Relaxed point defects in Hg2GeTe4 (I-4)

Each is one defect in a periodic cell, named by the atoms that it adds and removes. Nearby atoms may have rearranged, and its site needn't be the most stable one. Unless it was free, the lattice is the bulk crystal's, which may come from another functional.

One Te vacancy (Ge9Hg18Te35), relaxed in r2SCAN:
62
Lattice="0 0 -12.3236 9.2661 -9.2661 -6.1618 -18.5322 0 12.3236" pbc="T T T"
Te 7.456 -7.669 -16.751
Te 4.717 -7.994 -13.935
Ge 3.079 -9.241 -12.323
Ge 9.246 -9.247 -12.337
Hg -0.409 -0.37 -11.952
Te 1.844 -7.62 -10.688
Te -1.846 -4.697 -10.693
Te 4.354 -4.671 -10.667
Hg 6.152 -9.204 -9.315
Hg 0.009 -9.229 -9.214
Hg -0.028 -3.077 -9.182
Te -1.617 -7.399 -7.776
Te 4.573 -7.403 -7.778
Te -4.654 -4.998 -7.761
Te 1.62 -4.924 -7.806
Te -1.655 -1.243 -7.773
Ge -6.549 -6.414 -6.423
Ge 0.001 -6.156 -6.152
Hg -3.183 -3.177 -6.205
Hg -9.178 -3.087 -6.073
Hg -3.128 -9.159 -6.048
Te -5.013 -7.715 -4.571
Te -7.29 -4.565 -4.59
Te 1.255 -7.766 -4.52
Te -1.256 -4.543 -4.532
Te 1.178 -1.675 -4.544
Te -11.086 -1.579 -4.531
Te -4.94 -1.594 -4.529
Hg -3.153 -6.183 -3.172
Hg 3.112 -6.164 -3.085
Hg -9.088 -6.033 -3.06
Te -1.477 -7.971 -1.664
Te -4.736 -4.342 -1.659
Te -1.552 -1.868 -1.668
Te -7.628 -8.046 -1.638
Te -10.855 -4.328 -1.622
Te 1.484 -4.317 -1.645
Te -13.77 -1.83 -1.577
Te -7.647 -1.822 -1.63
Ge -3.045 -9.235 -0.018
Hg -12.326 -6.157 0.023
Hg -0.005 -6.156 0.001
Hg -6.225 -6.149 -0.017
Ge -15.438 -3.086 -0.008
Ge -9.262 -3.057 0.014
Ge -3.152 -3.116 0.001
Hg -6.177 -0.002 0.011
Te -4.313 -7.601 1.636
Te -7.989 -4.645 1.649
Te -16.687 -1.455 1.639
Te -4.327 -1.457 1.638
Te -10.501 -1.44 1.645
Te -10.464 -7.618 1.663
Hg -12.243 -3.136 3.106
Hg -6.125 -3.071 3.184
Te -13.91 -1.273 4.528
Te -7.802 -1.207 4.525
Te -10.626 -4.977 4.558
Hg -15.391 -3.117 6.119
Ge -12.321 -6.164 6.151
Te -13.563 -4.553 7.803
Hg -15.17 -0.369 8.778
